Relaxed structures: P-6m2 NbN(10-10) on F-43m ZnSe(110)

8 cells of NbN(10-10) on 3 of ZnSe(110), with [0001] along [001]; the film is strained by +1.5% and −1.8% in the plane and +0.0% along its normal. The learned potential PET-MAD placed the film on the substrate, for up to three pairs of terminations. DFT then relaxed up to 6 Å on each side of the interface, with the rest of the substrate held and the rest of the film rigid, and the same atoms of each slab alone.

The strained slab of P-6m2 NbN(10-10) alone (40 N and 40 Nb atoms), relaxed in r2SCAN+rVV10:
80
Lattice="0 5.6447 0 -11.9743 0 0 0 0 24" pbc="T T F"
N -10.968 2.81 6.59
N -7.974 2.81 6.59
N -4.981 2.81 6.59
N -1.987 2.81 6.59
N -10.968 5.633 6.59
N -7.974 5.633 6.59
N -4.981 5.633 6.59
N -1.987 5.633 6.59
Nb -9.471 1.399 7.186
Nb -6.478 1.399 7.186
Nb -3.484 1.399 7.186
Nb -0.49 1.399 7.186
Nb -9.471 4.222 7.186
Nb -6.477 4.222 7.186
Nb -3.484 4.222 7.186
Nb -0.49 4.222 7.186
N -9.471 2.81 8.947
N -6.477 2.81 8.947
N -3.484 2.81 8.947
N -0.49 2.81 8.947
N -9.471 5.633 8.947
N -6.478 5.633 8.947
N -3.484 5.633 8.947
N -0.49 5.633 8.947
Nb -10.968 1.399 9.79
Nb -7.974 1.399 9.79
Nb -4.98 1.399 9.79
Nb -1.987 1.399 9.79
Nb -10.968 4.221 9.79
Nb -7.974 4.221 9.79
Nb -4.98 4.221 9.789
Nb -1.987 4.221 9.79
N -10.967 2.81 11.503
N -7.973 2.81 11.503
N -4.979 2.81 11.503
N -1.986 2.81 11.503
N -10.967 5.633 11.503
N -7.973 5.633 11.503
N -4.979 5.633 11.503
N -1.986 5.633 11.503
Nb -9.473 1.399 12.351
Nb -6.48 1.399 12.351
Nb -3.486 1.399 12.351
Nb -0.493 1.399 12.351
Nb -9.473 4.222 12.351
Nb -6.48 4.222 12.351
Nb -3.486 4.222 12.351
Nb -0.493 4.222 12.351
N -9.474 2.811 14.059
N -6.481 2.811 14.059
N -3.487 2.811 14.059
N -0.494 2.811 14.059
N -9.474 5.633 14.059
N -6.481 5.633 14.059
N -3.487 5.633 14.059
N -0.494 5.633 14.059
Nb -10.971 1.4 14.914
Nb -7.978 1.4 14.914
Nb -4.984 1.4 14.914
Nb -1.991 1.4 14.914
Nb -10.971 4.222 14.914
Nb -7.978 4.222 14.914
Nb -4.984 4.222 14.914
Nb -1.991 4.222 14.914
N -10.97 2.81 16.606
N -7.977 2.81 16.606
N -4.983 2.81 16.606
N -1.99 2.81 16.606
N -10.97 5.633 16.606
N -7.977 5.633 16.606
N -4.983 5.633 16.606
N -1.99 5.633 16.606
Nb -9.474 1.403 17.438
Nb -6.48 1.403 17.438
Nb -3.486 1.403 17.438
Nb -0.493 1.403 17.438
Nb -9.474 4.226 17.438
Nb -6.48 4.226 17.438
Nb -3.486 4.226 17.438
Nb -0.493 4.226 17.438
